Relaxed structures from a DFT study of these cases:
- F in place of one Ru atom in the top plane of the stepped Ru(10-15) surface
- F in place of one Ru atom 0.8 Å below the stepped Ru(10-15) surface
- F in place of one Ru atom 2.3 Å below the stepped Ru(10-15) surface
- F in place of one Ru atom 3.9 Å below the stepped Ru(10-15) surface

They can include metastable forms, forms that only their symmetry keeps from distorting, and reference structures, such as a clean host or a free molecule. Many lattices were held, and may come from another functional. Learned potentials proposed many of the starting structures, and made any amorphous part.

A slab (1 F and 77 Ru atoms), relaxed in rev-vdW-DF2 with the first 21 atoms held:
78
Lattice="12.5576 0 0 -0.8766 8.0795 0 0 0 23.3" pbc="T T F"
Ru 1.042 0.113 5.5
Ru 0.75 2.806 5.5
Ru 0.458 5.499 5.5
Ru 6.737 2.093 5.634
Ru 6.444 4.787 5.634
Ru 6.152 7.48 5.634
Ru 11.262 1.222 6.303
Ru 10.97 3.915 6.303
Ru 10.678 6.608 6.303
Ru 4.691 0.509 6.437
Ru 4.399 3.202 6.437
Ru 4.107 5.895 6.437
Ru 8.925 2.331 7.106
Ru 8.632 5.024 7.106
Ru 8.34 7.717 7.106
Ru 2.354 1.618 7.24
Ru 2.061 4.311 7.24
Ru 1.769 7.004 7.24
Ru 6.879 0.746 7.909
Ru 6.587 3.439 7.909
Ru 6.295 6.133 7.909
Ru 0.292 0.031 7.946
Ru 0.001 2.724 7.944
Ru -0.291 5.415 7.944
Ru 4.546 1.852 8.671
Ru 4.239 4.549 8.657
Ru 3.959 7.243 8.674
Ru 10.529 1.142 8.794
Ru 10.242 3.836 8.791
Ru 9.945 6.529 8.793
Ru 2.495 0.27 9.493
Ru 2.205 2.966 9.494
Ru 1.912 5.656 9.492
Ru 8.196 2.255 9.61
Ru 7.901 4.944 9.616
Ru 7.61 7.634 9.614
Ru -0.439 6.762 10.248
Ru 0.141 1.377 10.252
Ru -0.136 4.072 10.257
Ru 6.152 0.669 10.435
Ru 5.848 3.373 10.433
Ru 5.565 6.041 10.434
Ru 10.377 2.489 11.091
Ru 10.087 5.182 11.088
Ru 9.785 7.873 11.098
Ru 3.794 1.774 11.226
Ru 3.514 4.467 11.243
Ru 3.213 7.165 11.231
Ru 8.353 0.905 11.89
Ru 8.051 3.603 11.904
Ru 7.766 6.285 11.923
Ru 1.749 0.186 12.02
Ru 1.466 2.879 12.015
Ru 1.173 5.579 12.019
Ru 6.011 2.031 12.682
Ru 5.683 4.707 12.735
Ru 5.437 7.396 12.685
Ru 11.983 1.305 12.814
Ru 11.705 4.001 12.812
Ru 11.401 6.686 12.812
Ru 3.908 0.429 13.526
Ru 3.645 3.124 13.503
Ru 3.354 5.81 13.481
Ru 9.337 5.092 13.635
Ru 9.612 2.418 13.658
Ru 9.007 7.773 13.671
Ru 1.555 1.527 14.24
Ru 1.307 4.226 14.217
Ru 0.967 6.913 14.239
Ru 7.604 0.868 14.339
Ru 7.343 3.49 14.331
Ru 7.023 6.231 14.39
Ru 11.878 2.664 14.957
Ru 11.592 5.335 14.962
Ru 11.28 8.041 14.954
Ru 5.309 1.838 15.086
Ru 4.76 7.412 15.104
F 5.891 6.147 16.274

A slab (1 F and 77 Ru atoms), relaxed in rev-vdW-DF2 with the first 21 atoms held:
78
Lattice="12.5576 0 0 -0.8766 8.0795 0 0 0 23.3" pbc="T T F"
Ru 1.042 0.113 5.5
Ru 0.75 2.806 5.5
Ru 0.458 5.499 5.5
Ru 6.737 2.093 5.634
Ru 6.444 4.787 5.634
Ru 6.152 7.48 5.634
Ru 11.262 1.222 6.303
Ru 10.97 3.915 6.303
Ru 10.678 6.608 6.303
Ru 4.691 0.509 6.437
Ru 4.399 3.202 6.437
Ru 4.107 5.895 6.437
Ru 8.925 2.331 7.106
Ru 8.632 5.024 7.106
Ru 8.34 7.717 7.106
Ru 2.354 1.618 7.24
Ru 2.061 4.311 7.24
Ru 1.769 7.004 7.24
Ru 6.879 0.746 7.909
Ru 6.587 3.439 7.909
Ru 6.295 6.133 7.909
Ru 0.292 0.031 7.946
Ru 0.001 2.724 7.945
Ru -0.29 5.415 7.943
Ru 4.544 1.854 8.673
Ru 4.24 4.545 8.657
Ru 3.96 7.246 8.673
Ru 10.528 1.146 8.794
Ru 10.239 3.837 8.794
Ru 9.947 6.53 8.79
Ru 2.495 0.271 9.493
Ru 2.205 2.965 9.491
Ru 1.912 5.655 9.494
Ru 8.192 2.257 9.613
Ru 7.901 4.945 9.616
Ru 7.612 7.637 9.611
Ru 0.14 1.378 10.25
Ru -0.136 4.072 10.255
Ru -0.438 6.762 10.25
Ru 6.152 0.665 10.434
Ru 5.855 3.372 10.434
Ru 5.559 6.038 10.432
Ru 10.368 2.491 11.101
Ru 10.086 5.182 11.088
Ru 9.793 7.877 11.09
Ru 3.798 1.77 11.23
Ru 3.514 4.468 11.243
Ru 3.208 7.159 11.227
Ru 8.351 0.909 11.891
Ru 8.055 3.606 11.925
Ru 7.761 6.288 11.901
Ru 1.748 0.194 12.019
Ru 1.464 2.883 12.017
Ru 1.172 5.58 12.016
Ru 6.019 2.02 12.685
Ru 5.682 4.704 12.735
Ru 5.429 7.384 12.681
Ru 11.983 1.307 12.812
Ru 11.702 4 12.808
Ru 11.402 6.685 12.815
Ru 3.908 0.421 13.528
Ru 3.646 3.12 13.481
Ru 3.354 5.807 13.502
Ru 9.334 5.11 13.637
Ru 9.583 2.42 13.675
Ru 9.033 7.782 13.651
Ru 1.55 1.538 14.237
Ru 1.304 4.23 14.218
Ru 0.97 6.92 14.24
Ru 7.609 0.784 14.34
Ru 7.047 6.249 14.329
Ru 7.315 3.501 14.392
Ru 11.867 2.663 14.954
Ru 11.593 5.337 14.96
Ru 11.288 8.044 14.957
Ru 5.36 1.862 15.105
Ru 4.703 7.418 15.084
F 6.188 3.344 16.274

A slab (1 F and 77 Ru atoms), relaxed in rev-vdW-DF2 with the first 21 atoms held:
78
Lattice="12.5576 0 0 -0.8766 8.0795 0 0 0 23.3" pbc="T T F"
Ru 1.042 0.113 5.5
Ru 0.75 2.806 5.5
Ru 0.458 5.499 5.5
Ru 6.737 2.093 5.634
Ru 6.444 4.787 5.634
Ru 6.152 7.48 5.634
Ru 11.262 1.222 6.303
Ru 10.97 3.915 6.303
Ru 10.678 6.608 6.303
Ru 4.691 0.509 6.437
Ru 4.399 3.202 6.437
Ru 4.107 5.895 6.437
Ru 8.925 2.331 7.106
Ru 8.632 5.024 7.106
Ru 8.34 7.717 7.106
Ru 2.354 1.618 7.24
Ru 2.061 4.311 7.24
Ru 1.769 7.004 7.24
Ru 6.879 0.746 7.909
Ru 6.587 3.439 7.909
Ru 6.295 6.133 7.909
Ru 0.292 0.032 7.946
Ru 0 2.724 7.943
Ru -0.291 5.415 7.944
Ru 4.546 1.851 8.671
Ru 4.24 4.546 8.657
Ru 3.959 7.244 8.674
Ru 10.53 1.143 8.796
Ru 10.241 3.836 8.792
Ru 9.946 6.531 8.792
Ru 2.495 0.27 9.492
Ru 2.205 2.965 9.493
Ru 1.909 5.657 9.491
Ru 8.194 2.255 9.613
Ru 7.904 4.945 9.62
Ru 7.61 7.635 9.615
Ru -0.439 6.762 10.248
Ru 0.142 1.376 10.252
Ru -0.138 4.072 10.256
Ru 6.151 0.661 10.439
Ru 5.85 3.372 10.432
Ru 5.558 6.035 10.427
Ru 10.372 2.488 11.093
Ru 10.088 5.184 11.085
Ru 9.788 7.875 11.097
Ru 3.795 1.775 11.226
Ru 3.515 4.465 11.24
Ru 3.213 7.165 11.228
Ru 8.344 0.909 11.897
Ru 8.054 3.604 11.908
Ru 7.758 6.288 11.916
Ru 1.752 0.189 12.023
Ru 1.463 2.879 12.015
Ru 1.172 5.577 12.019
Ru 6.016 2.029 12.676
Ru 5.675 4.705 12.741
Ru 5.419 7.394 12.706
Ru 11.987 1.307 12.812
Ru 11.703 3.998 12.81
Ru 11.405 6.686 12.811
Ru 3.925 0.429 13.523
Ru 3.641 3.135 13.494
Ru 3.351 5.813 13.469
Ru 9.336 5.105 13.638
Ru 9.616 2.424 13.657
Ru 9.021 7.79 13.662
Ru 1.555 1.529 14.242
Ru 1.304 4.223 14.218
Ru 0.966 6.913 14.236
Ru 7.331 3.5 14.336
Ru 7.053 6.228 14.343
Ru 7.584 0.811 14.356
Ru 11.88 2.665 14.957
Ru 11.591 5.337 14.961
Ru 11.284 8.041 14.955
Ru 5.321 1.903 15.081
Ru 4.715 7.482 15.172
F 4.635 6.484 16.778

A slab (1 F and 77 Ru atoms), relaxed in rev-vdW-DF2 with the first 21 atoms held:
78
Lattice="12.5576 0 0 -0.8766 8.0795 0 0 0 23.3" pbc="T T F"
Ru 1.042 0.113 5.5
Ru 0.75 2.806 5.5
Ru 0.458 5.499 5.5
Ru 6.737 2.093 5.634
Ru 6.444 4.787 5.634
Ru 6.152 7.48 5.634
Ru 11.262 1.222 6.303
Ru 10.97 3.915 6.303
Ru 10.678 6.608 6.303
Ru 4.691 0.509 6.437
Ru 4.399 3.202 6.437
Ru 4.107 5.895 6.437
Ru 8.925 2.331 7.106
Ru 8.632 5.024 7.106
Ru 8.34 7.717 7.106
Ru 2.354 1.618 7.24
Ru 2.061 4.311 7.24
Ru 1.769 7.004 7.24
Ru 6.879 0.746 7.909
Ru 6.587 3.439 7.909
Ru 6.295 6.133 7.909
Ru 0.29 0.03 7.95
Ru -0.289 5.416 7.949
Ru 0.001 2.722 7.952
Ru 4.533 1.853 8.657
Ru 4.241 4.552 8.657
Ru 3.951 7.24 8.659
Ru 10.525 1.142 8.789
Ru 10.236 3.836 8.79
Ru 9.941 6.528 8.791
Ru 2.494 0.27 9.49
Ru 2.202 2.962 9.49
Ru 1.917 5.656 9.499
Ru 8.195 2.249 9.614
Ru 7.892 4.952 9.609
Ru 7.607 7.635 9.613
Ru 0.139 1.374 10.264
Ru -0.151 4.069 10.256
Ru -0.44 6.762 10.253
Ru 6.135 0.665 10.423
Ru 5.838 3.365 10.408
Ru 5.563 6.056 10.437
Ru 10.372 2.485 11.083
Ru 10.08 5.185 11.082
Ru 9.795 7.873 11.095
Ru 3.788 1.768 11.225
Ru 3.512 4.463 11.227
Ru 3.22 7.16 11.23
Ru 8.334 0.905 11.897
Ru 8.035 3.598 11.879
Ru 7.725 6.294 11.938
Ru 1.753 0.187 12.009
Ru 1.467 2.882 12.015
Ru 1.17 5.574 12.007
Ru 5.991 2.025 12.685
Ru 5.761 4.738 12.688
Ru 5.465 7.386 12.697
Ru 11.962 1.279 12.835
Ru 11.679 4.006 12.824
Ru 11.394 6.691 12.832
Ru 3.344 5.804 13.496
Ru 3.913 0.422 13.555
Ru 9.645 2.443 13.632
Ru 3.629 3.113 13.564
Ru 9.377 5.064 13.581
Ru 9.068 7.811 13.638
Ru 1.576 1.537 14.212
Ru 1.271 4.226 14.216
Ru 0.999 6.906 14.218
Ru 7.283 3.45 14.324
Ru 7.566 0.856 14.38
Ru 11.879 2.657 14.975
Ru 5.058 4.629 15.029
Ru 11.599 5.343 14.98
Ru 4.722 7.315 15.04
Ru 11.349 8.038 14.993
Ru 5.305 1.926 15.103
F 7.993 7.745 15.514

A slab (1 F and 77 Ru atoms), relaxed in rev-vdW-DF2 with the first 21 atoms held:
78
Lattice="12.5576 0 0 -0.8766 8.0795 0 0 0 23.3" pbc="T T F"
Ru 1.042 0.113 5.5
Ru 0.75 2.806 5.5
Ru 0.458 5.499 5.5
Ru 6.737 2.093 5.634
Ru 6.444 4.787 5.634
Ru 6.152 7.48 5.634
Ru 11.262 1.222 6.303
Ru 10.97 3.915 6.303
Ru 10.678 6.608 6.303
Ru 4.691 0.509 6.437
Ru 4.399 3.202 6.437
Ru 4.107 5.895 6.437
Ru 8.925 2.331 7.106
Ru 8.632 5.024 7.106
Ru 8.34 7.717 7.106
Ru 2.354 1.618 7.24
Ru 2.061 4.311 7.24
Ru 1.769 7.004 7.24
Ru 6.879 0.746 7.909
Ru 6.587 3.439 7.909
Ru 6.295 6.133 7.909
Ru 0.292 0.03 7.95
Ru 0.001 2.727 7.952
Ru -0.291 5.416 7.95
Ru 4.533 1.854 8.657
Ru 4.242 4.549 8.659
Ru 3.95 7.236 8.657
Ru 10.528 1.144 8.79
Ru 10.232 3.837 8.789
Ru 9.941 6.531 8.792
Ru 2.495 0.271 9.489
Ru 2.202 2.965 9.491
Ru 1.917 5.657 9.5
Ru 8.194 2.255 9.614
Ru 7.897 4.948 9.614
Ru 7.603 7.63 9.609
Ru 0.142 1.377 10.257
Ru -0.155 4.07 10.265
Ru -0.44 6.765 10.254
Ru 6.129 0.662 10.409
Ru 5.844 3.361 10.421
Ru 5.564 6.051 10.437
Ru 10.371 2.494 11.084
Ru 10.087 5.186 11.094
Ru 9.789 7.872 11.082
Ru 3.787 1.778 11.225
Ru 3.511 4.47 11.229
Ru 3.218 7.165 11.229
Ru 8.327 0.902 11.88
Ru 8.041 3.596 11.896
Ru 7.726 6.285 11.938
Ru 1.758 0.19 12.011
Ru 1.464 2.884 12.014
Ru 1.167 5.578 12.006
Ru 5.994 2.004 12.683
Ru 5.755 4.732 12.694
Ru 5.473 7.381 12.689
Ru 11.976 1.292 12.822
Ru 11.66 4.015 12.841
Ru 11.395 6.686 12.832
Ru 3.342 5.818 13.494
Ru 3.92 0.433 13.567
Ru 9.651 2.375 13.633
Ru 3.62 3.119 13.556
Ru 9.36 5.09 13.636
Ru 9.078 7.839 13.581
Ru 1.574 1.537 14.211
Ru 1.273 4.228 14.218
Ru 1 6.913 14.217
Ru 7.559 0.894 14.325
Ru 7.282 3.488 14.378
Ru 11.882 2.647 14.976
Ru 5.011 4.639 15.039
Ru 11.633 5.365 14.996
Ru 4.766 7.336 15.03
Ru 11.314 8.051 14.979
Ru 5.304 1.945 15.104
F 8.297 4.93 15.515

A slab (1 F and 77 Ru atoms), relaxed in rev-vdW-DF2 with the first 21 atoms held:
78
Lattice="12.5576 0 0 -0.8766 8.0795 0 0 0 23.3" pbc="T T F"
Ru 1.042 0.113 5.5
Ru 0.75 2.806 5.5
Ru 0.458 5.499 5.5
Ru 6.737 2.093 5.634
Ru 6.444 4.787 5.634
Ru 6.152 7.48 5.634
Ru 11.262 1.222 6.303
Ru 10.97 3.915 6.303
Ru 10.678 6.608 6.303
Ru 4.691 0.509 6.437
Ru 4.399 3.202 6.437
Ru 4.107 5.895 6.437
Ru 8.925 2.331 7.106
Ru 8.632 5.024 7.106
Ru 8.34 7.717 7.106
Ru 2.354 1.618 7.24
Ru 2.061 4.311 7.24
Ru 1.769 7.004 7.24
Ru 6.879 0.746 7.909
Ru 6.587 3.439 7.909
Ru 6.295 6.133 7.909
Ru 0.292 0.031 7.948
Ru 0.001 2.724 7.951
Ru -0.289 5.415 7.95
Ru 4.535 1.854 8.659
Ru 4.241 4.548 8.659
Ru 3.949 7.24 8.658
Ru 10.528 1.142 8.793
Ru 10.236 3.837 8.793
Ru 9.946 6.53 8.795
Ru 2.497 0.27 9.493
Ru 2.204 2.964 9.494
Ru 1.917 5.657 9.499
Ru 8.196 2.253 9.613
Ru 7.893 4.953 9.609
Ru 7.605 7.629 9.61
Ru -0.434 6.763 10.249
Ru 0.142 1.376 10.258
Ru -0.151 4.072 10.258
Ru 6.134 0.66 10.42
Ru 5.842 3.366 10.418
Ru 5.556 6.053 10.425
Ru 10.371 2.49 11.086
Ru 10.081 5.186 11.089
Ru 9.79 7.87 11.092
Ru 3.789 1.773 11.235
Ru 3.51 4.465 11.229
Ru 3.217 7.164 11.23
Ru 8.337 0.9 11.881
Ru 8.043 3.602 11.883
Ru 7.714 6.287 11.942
Ru 1.75 0.19 12.012
Ru 1.461 2.883 12.015
Ru 1.176 5.578 12.018
Ru 6.001 2.015 12.676
Ru 5.738 4.731 12.687
Ru 5.448 7.384 12.687
Ru 11.974 1.289 12.824
Ru 11.679 4.011 12.827
Ru 11.408 6.688 12.818
Ru 3.36 5.814 13.489
Ru 3.925 0.426 13.561
Ru 9.641 2.41 13.641
Ru 3.633 3.117 13.56
Ru 9.363 5.083 13.595
Ru 9.064 7.818 13.598
Ru 1.564 1.538 14.222
Ru 1.278 4.227 14.222
Ru 0.992 6.913 14.225
Ru 7.558 0.862 14.326
Ru 7.274 3.474 14.327
Ru 11.881 2.658 14.969
Ru 11.59 5.353 14.976
Ru 11.302 8.034 14.968
Ru 5.307 1.936 15.09
Ru 5.093 4.549 15.089
Ru 4.782 7.423 15.092
F 5.016 5.993 16.587

A slab (1 F and 77 Ru atoms), relaxed in rev-vdW-DF2 with the first 21 atoms held:
78
Lattice="12.5576 0 0 -0.8766 8.0795 0 0 0 23.3" pbc="T T F"
Ru 1.042 0.113 5.5
Ru 0.75 2.806 5.5
Ru 0.458 5.499 5.5
Ru 6.737 2.093 5.634
Ru 6.444 4.787 5.634
Ru 6.152 7.48 5.634
Ru 11.262 1.222 6.303
Ru 10.97 3.915 6.303
Ru 10.678 6.608 6.303
Ru 4.691 0.509 6.437
Ru 4.399 3.202 6.437
Ru 4.107 5.895 6.437
Ru 8.925 2.331 7.106
Ru 8.632 5.024 7.106
Ru 8.34 7.717 7.106
Ru 2.354 1.618 7.24
Ru 2.061 4.311 7.24
Ru 1.769 7.004 7.24
Ru 6.879 0.746 7.909
Ru 6.587 3.439 7.909
Ru 6.295 6.133 7.909
Ru 0.293 0.03 7.946
Ru 0.001 2.723 7.946
Ru -0.294 5.416 7.946
Ru 4.54 1.855 8.658
Ru 4.243 4.551 8.662
Ru 3.953 7.238 8.664
Ru 10.532 1.142 8.813
Ru 10.232 3.835 8.797
Ru 9.941 6.53 8.797
Ru 2.496 0.27 9.491
Ru 2.203 2.964 9.491
Ru 1.914 5.657 9.49
Ru 8.192 2.256 9.624
Ru 7.881 4.941 9.6
Ru 7.61 7.634 9.622
Ru 0.201 1.383 10.194
Ru -0.144 4.06 10.243
Ru -0.438 6.773 10.243
Ru 6.143 0.666 10.434
Ru 5.844 3.359 10.43
Ru 5.55 6.052 10.431
Ru 10.324 2.536 11.088
Ru 10.058 5.179 11.079
Ru 9.752 7.814 11.086
Ru 3.793 1.772 11.245
Ru 3.493 4.455 11.234
Ru 3.197 7.172 11.235
Ru 8.362 0.907 11.919
Ru 8.043 3.59 11.907
Ru 7.747 6.297 11.907
Ru 1.771 0.173 12.018
Ru 1.475 2.904 12.018
Ru 1.157 5.574 12.015
F 11.7 1.268 12.135
Ru 6.007 2.017 12.696
Ru 5.698 4.706 12.706
Ru 5.411 7.397 12.699
Ru 11.685 4.06 12.801
Ru 11.407 6.62 12.801
Ru 3.331 5.811 13.543
Ru 3.913 0.432 13.557
Ru 3.625 3.111 13.555
Ru 9.359 5.104 13.63
Ru 9.594 2.443 13.733
Ru 9.02 7.753 13.73
Ru 1.463 1.522 14.151
Ru 1.268 4.224 14.22
Ru 0.977 6.918 14.22
Ru 7.562 0.819 14.368
Ru 7.269 3.502 14.372
Ru 6.975 6.221 14.368
Ru 11.782 2.616 14.846
Ru 11.194 8.054 14.844
Ru 11.596 5.347 15.007
Ru 5.317 1.941 15.116
Ru 5.029 4.635 15.121
Ru 4.731 7.323 15.117

A slab (1 F and 77 Ru atoms), relaxed in rev-vdW-DF2 with the first 21 atoms held:
78
Lattice="12.5576 0 0 -0.8766 8.0795 0 0 0 23.3" pbc="T T F"
Ru 1.042 0.113 5.5
Ru 0.75 2.806 5.5
Ru 0.458 5.499 5.5
Ru 6.737 2.093 5.634
Ru 6.444 4.787 5.634
Ru 6.152 7.48 5.634
Ru 11.262 1.222 6.303
Ru 10.97 3.915 6.303
Ru 10.678 6.608 6.303
Ru 4.691 0.509 6.437
Ru 4.399 3.202 6.437
Ru 4.107 5.895 6.437
Ru 8.925 2.331 7.106
Ru 8.632 5.024 7.106
Ru 8.34 7.717 7.106
Ru 2.354 1.618 7.24
Ru 2.061 4.311 7.24
Ru 1.769 7.004 7.24
Ru 6.879 0.746 7.909
Ru 6.587 3.439 7.909
Ru 6.295 6.133 7.909
Ru -0.292 5.416 7.948
Ru 0.287 0.035 7.951
Ru -0.003 2.717 7.951
Ru 4.535 1.854 8.659
Ru 4.24 4.548 8.665
Ru 3.947 7.24 8.666
Ru 10.536 1.143 8.811
Ru 10.236 3.832 8.79
Ru 9.944 6.534 8.789
Ru 2.496 0.273 9.488
Ru 2.205 2.963 9.488
Ru 1.911 5.657 9.491
Ru 8.201 2.25 9.612
Ru 7.895 4.944 9.608
Ru 7.615 7.641 9.612
Ru -0.148 4.062 10.234
Ru -0.442 6.77 10.234
Ru 0.125 1.374 10.256
Ru 6.143 0.667 10.433
Ru 5.844 3.358 10.428
Ru 5.55 6.052 10.429
Ru 10.394 2.466 11.086
Ru 10.049 5.179 11.063
Ru 9.805 7.899 11.086
Ru 3.792 1.773 11.242
Ru 3.49 4.452 11.24
Ru 3.19 7.171 11.239
Ru 8.359 0.906 11.898
Ru 8.052 3.592 11.893
Ru 7.755 6.295 11.893
Ru 1.72 0.188 12.006
Ru 1.429 2.876 12.006
Ru 1.163 5.574 12.018
Ru 6.015 2.014 12.689
Ru 5.724 4.705 12.698
Ru 5.414 7.403 12.694
Ru 11.688 4.032 12.779
Ru 11.403 6.652 12.78
Ru 3.349 5.811 13.538
Ru 3.904 0.426 13.556
Ru 9.693 2.412 13.635
Ru 3.616 3.112 13.555
Ru 9.357 5.103 13.627
Ru 9.109 7.804 13.631
Ru 1.408 1.517 14.116
Ru 1.259 4.217 14.201
Ru 0.965 6.92 14.201
Ru 7.311 3.501 14.348
Ru 7.012 6.228 14.346
Ru 7.565 0.82 14.357
Ru 11.798 2.677 14.935
Ru 11.224 8 14.935
Ru 11.579 5.345 14.962
Ru 5.337 1.94 15.101
Ru 5.059 4.632 15.106
Ru 4.759 7.328 15.111
F 11.518 1.251 16.458

A slab (1 F and 77 Ru atoms), relaxed in rev-vdW-DF2 with the first 21 atoms held:
78
Lattice="12.5576 0 0 -0.8766 8.0795 0 0 0 23.3" pbc="T T F"
Ru 1.042 0.113 5.5
Ru 0.75 2.806 5.5
Ru 0.458 5.499 5.5
Ru 6.737 2.093 5.634
Ru 6.444 4.787 5.634
Ru 6.152 7.48 5.634
Ru 11.262 1.222 6.303
Ru 10.97 3.915 6.303
Ru 10.678 6.608 6.303
Ru 4.691 0.509 6.437
Ru 4.399 3.202 6.437
Ru 4.107 5.895 6.437
Ru 8.925 2.331 7.106
Ru 8.632 5.024 7.106
Ru 8.34 7.717 7.106
Ru 2.354 1.618 7.24
Ru 2.061 4.311 7.24
Ru 1.769 7.004 7.24
Ru 6.879 0.746 7.909
Ru 6.587 3.439 7.909
Ru 6.295 6.133 7.909
Ru -0.002 2.727 7.95
Ru 0.293 0.034 7.956
Ru -0.287 5.415 7.958
Ru 4.227 4.517 8.617
Ru 4.534 1.857 8.669
Ru 3.951 7.232 8.673
Ru 10.53 1.147 8.792
Ru 10.239 3.836 8.795
Ru 9.941 6.53 8.794
Ru 2.486 0.282 9.485
Ru 2.208 2.975 9.47
Ru 1.884 5.644 9.471
Ru 8.178 2.261 9.624
Ru 7.898 4.949 9.614
Ru 7.59 7.622 9.628
Ru -0.443 6.771 10.242
Ru 0.141 1.376 10.252
Ru -0.135 4.071 10.259
Ru 6.149 0.67 10.433
Ru 5.886 3.323 10.421
Ru 5.61 6.045 10.422
Ru 10.369 2.489 11.085
F 3.716 5.043 11.059
Ru 10.081 5.182 11.087
Ru 9.785 7.881 11.094
Ru 3.8 1.749 11.242
Ru 3.172 7.226 11.247
Ru 8.344 0.905 11.916
Ru 8.059 3.609 11.911
Ru 7.775 6.297 11.911
Ru 1.753 0.195 12.015
Ru 1.462 2.884 12.006
Ru 1.129 5.587 12.021
Ru 6.002 2.024 12.698
Ru 5.712 4.688 12.717
Ru 5.413 7.392 12.698
Ru 12.001 1.328 12.815
Ru 11.683 3.995 12.825
Ru 11.421 6.683 12.814
Ru 3.92 0.444 13.557
Ru 9.639 2.411 13.644
Ru 3.66 3.128 13.566
Ru 9.349 5.108 13.641
Ru 3.334 5.854 13.666
Ru 9.051 7.806 13.665
Ru 1.571 1.552 14.229
Ru 1.298 4.225 14.204
Ru 0.992 6.909 14.238
Ru 7.568 0.83 14.363
Ru 7.271 3.527 14.358
Ru 6.983 6.213 14.36
Ru 11.896 2.669 14.978
Ru 11.605 5.35 14.976
Ru 11.277 8.047 14.955
Ru 5.321 1.968 15.119
Ru 5.04 4.642 15.124
Ru 4.756 7.33 15.13

A slab (1 F and 77 Ru atoms), relaxed in rev-vdW-DF2 with the first 21 atoms held:
78
Lattice="12.5576 0 0 -0.8766 8.0795 0 0 0 23.3" pbc="T T F"
Ru 1.042 0.113 5.5
Ru 0.75 2.806 5.5
Ru 0.458 5.499 5.5
Ru 6.737 2.093 5.634
Ru 6.444 4.787 5.634
Ru 6.152 7.48 5.634
Ru 11.262 1.222 6.303
Ru 10.97 3.915 6.303
Ru 10.678 6.608 6.303
Ru 4.691 0.509 6.437
Ru 4.399 3.202 6.437
Ru 4.107 5.895 6.437
Ru 8.925 2.331 7.106
Ru 8.632 5.024 7.106
Ru 8.34 7.717 7.106
Ru 2.354 1.618 7.24
Ru 2.061 4.311 7.24
Ru 1.769 7.004 7.24
Ru 6.879 0.746 7.909
Ru 6.587 3.439 7.909
Ru 6.295 6.133 7.909
Ru -0.001 2.728 7.95
Ru 0.292 0.032 7.953
Ru -0.291 5.412 7.95
Ru 4.224 4.544 8.62
Ru 4.532 1.858 8.669
Ru 3.948 7.236 8.67
Ru 10.536 1.145 8.789
Ru 10.238 3.837 8.797
Ru 9.941 6.529 8.793
Ru 2.488 0.271 9.483
Ru 2.184 2.968 9.469
Ru 1.889 5.649 9.471
Ru 8.172 2.265 9.627
Ru 7.908 4.946 9.612
Ru 7.593 7.622 9.628
Ru 0.145 1.376 10.248
Ru -0.438 6.766 10.245
Ru -0.13 4.073 10.259
Ru 6.15 0.666 10.435
Ru 5.904 3.328 10.427
Ru 5.603 6.09 10.427
F 3.955 4.542 10.859
Ru 10.369 2.485 11.084
Ru 10.085 5.183 11.089
Ru 9.79 7.879 11.092
Ru 3.796 1.722 11.241
Ru 3.196 7.215 11.24
Ru 8.349 0.904 11.921
Ru 8.07 3.603 11.912
Ru 7.778 6.293 11.908
Ru 1.757 0.191 12.011
Ru 1.462 2.881 12.007
Ru 1.165 5.58 12.009
Ru 6.003 2.021 12.704
Ru 5.728 4.707 12.721
Ru 5.419 7.393 12.704
Ru 12.01 1.325 12.811
Ru 11.689 3.994 12.822
Ru 11.426 6.676 12.813
Ru 3.926 0.425 13.551
Ru 9.647 2.405 13.646
Ru 3.658 3.109 13.577
Ru 9.353 5.105 13.645
Ru 3.361 5.826 13.576
Ru 9.065 7.8 13.658
Ru 1.584 1.551 14.227
Ru 1.303 4.228 14.198
Ru 1.002 6.903 14.227
Ru 7.571 0.822 14.366
Ru 7.28 3.52 14.364
Ru 6.988 6.203 14.362
Ru 11.906 2.665 14.975
Ru 11.617 5.344 14.975
Ru 11.291 8.043 14.952
Ru 5.328 1.953 15.12
Ru 5.038 4.632 15.114
Ru 4.745 7.309 15.119
